Relaxed structures: Pt3Bi4Te2

In Pt3Bi4Te2, one Te atom in 6 was replaced by Br or I. All runs used one cell of 27 atoms, in which the atoms and the lattice relaxed.

Pt3Bi4Te2 (P31m), relaxed in PBEsol:
{"group": "P31m", "cell": {"a": 7.061, "c": 5.408}, "sites": [["Bi", "1a", 0, 0, 0.2545], ["Bi", "3c", 0, 0.6791, 0.7312], ["Pt", "3c", 0, 0.341, 0.0019], ["Te", "2b", "1/3", "2/3", 0.2425]]}

Pt3Bi4Te2 (P31m), relaxed in HSE06:
{"group": "P31m", "cell": {"a": 7.153, "c": 5.444}, "sites": [["Bi", "1a", 0, 0, 0.2472], ["Bi", "3c", 0, 0.6812, 0.742], ["Pt", "3c", 0, 0.34, 0.0021], ["Te", "2b", "1/3", "2/3", 0.2297]]}

Br substituting for Te in Pt3Bi4Te2 (P31m), 1 in 6, relaxed in r2SCAN:
{"group": "R3", "cell": {"a": 12.327, "c": 16.598}, "sites": [["Bi", "9b", 0.0007, 0.6658, 0.2491], ["Bi", "9b", 0.213, 0.7743, 0.0872], ["Bi", "9b", 0.2133, 0.7735, 0.4211], ["Bi", "9b", 0.2147, 0.7741, 0.7532], ["Br", "3a", 0, 0, 0.5822], ["Pt", "9b", 0.1072, 0.2193, 0.3336], ["Pt", "9b", 0.1082, 0.2209, 0.9991], ["Pt", "9b", 0.1087, 0.2232, 0.6686], ["Te", "3a", 0, 0, 0.2553], ["Te", "3a", 0, 0, 0.9215], ["Te", "9b", 0.0001, 0.3325, 0.5889]]}

Br substituting for Te in Pt3Bi4Te2 (P31m), 1 in 6, relaxed in PBEsol:
{"group": "R3", "cell": {"a": 12.236, "c": 16.161}, "sites": [["Bi", "9b", 0.0004, 0.668, 0.5814], ["Bi", "9b", 0.2134, 0.7748, 0.09], ["Bi", "9b", 0.2141, 0.774, 0.4235], ["Bi", "9b", 0.2148, 0.7748, 0.7553], ["Br", "3a", 0, 0, 0.5827], ["Pt", "9b", 0.1058, 0.2185, 0.3332], ["Pt", "9b", 0.107, 0.2212, 0.6676], ["Pt", "9b", 0.1071, 0.2204, 0.9987], ["Te", "3a", 0, 0, 0.2525], ["Te", "3a", 0, 0, 0.9188], ["Te", "9b", 0.0002, 0.3324, 0.5861]]}

Br substituting for Te in Pt3Bi4Te2 (P31m), 1 in 6, relaxed in HSE06:
{"group": "R3", "cell": {"a": 12.35, "c": 16.353}, "sites": [["Bi", "9b", 0.0006, 0.6657, 0.9168], ["Bi", "9b", 0.2119, 0.7739, 0.0878], ["Bi", "9b", 0.2119, 0.7741, 0.753], ["Bi", "9b", 0.2135, 0.7746, 0.419], ["Br", "3a", 0, 0, 0.2518], ["Pt", "9b", 0.1064, 0.2186, 0.9996], ["Pt", "9b", 0.1075, 0.2211, 0.3344], ["Pt", "9b", 0.1076, 0.2203, 0.6654], ["Te", "3a", 0, 0, 0.5891], ["Te", "3a", 0, 0, 0.9221], ["Te", "9b", 0.0003, 0.3325, 0.2568]]}

I substituting for Te in Pt3Bi4Te2 (P31m), 1 in 6, relaxed in r2SCAN:
{"group": "R3", "cell": {"a": 12.374, "c": 16.64}, "sites": [["Bi", "9b", 0.0012, 0.6675, 0.583], ["Bi", "9b", 0.2121, 0.7736, 0.4212], ["Bi", "9b", 0.2126, 0.7749, 0.0852], ["Bi", "9b", 0.2152, 0.7736, 0.7535], ["I", "3a", 0, 0, 0.5817], ["Pt", "9b", 0.1076, 0.2199, 0.3331], ["Pt", "9b", 0.1078, 0.2197, 0.9991], ["Pt", "9b", 0.1091, 0.5516, 0.3357], ["Te", "3a", 0, 0, 0.2561], ["Te", "3a", 0, 0, 0.9219], ["Te", "9b", 0.0004, 0.3337, 0.5897]]}

I substituting for Te in Pt3Bi4Te2 (P31m), 1 in 6, relaxed in PBEsol:
{"group": "R3", "cell": {"a": 12.283, "c": 16.172}, "sites": [["Bi", "9b", 0.0002, 0.666, 0.2485], ["Bi", "9b", 0.2128, 0.7754, 0.0882], ["Bi", "9b", 0.2131, 0.7741, 0.4236], ["Bi", "9b", 0.2156, 0.774, 0.7559], ["I", "3a", 0, 0, 0.5813], ["Pt", "9b", 0.1062, 0.2191, 0.3329], ["Pt", "9b", 0.1065, 0.219, 0.9985], ["Pt", "9b", 0.1075, 0.2227, 0.6683], ["Te", "3a", 0, 0, 0.2534], ["Te", "3a", 0, 0, 0.9187], ["Te", "9b", 0.0003, 0.3335, 0.5867]]}

I substituting for Te in Pt3Bi4Te2 (P31m), 1 in 6, relaxed in HSE06:
{"group": "R3", "cell": {"a": 12.4, "c": 16.378}, "sites": [["Bi", "9b", 0.0012, 0.6676, 0.2507], ["Bi", "9b", 0.2108, 0.7738, 0.0877], ["Bi", "9b", 0.2117, 0.7744, 0.7513], ["Bi", "9b", 0.2141, 0.7738, 0.4193], ["I", "3a", 0, 0, 0.2503], ["Pt", "9b", 0.1068, 0.2192, 0.9992], ["Pt", "9b", 0.1073, 0.2195, 0.6655], ["Pt", "9b", 0.1079, 0.2225, 0.3349], ["Te", "3a", 0, 0, 0.5898], ["Te", "3a", 0, 0, 0.9231], ["Te", "9b", 0.0005, 0.3337, 0.2575]]}
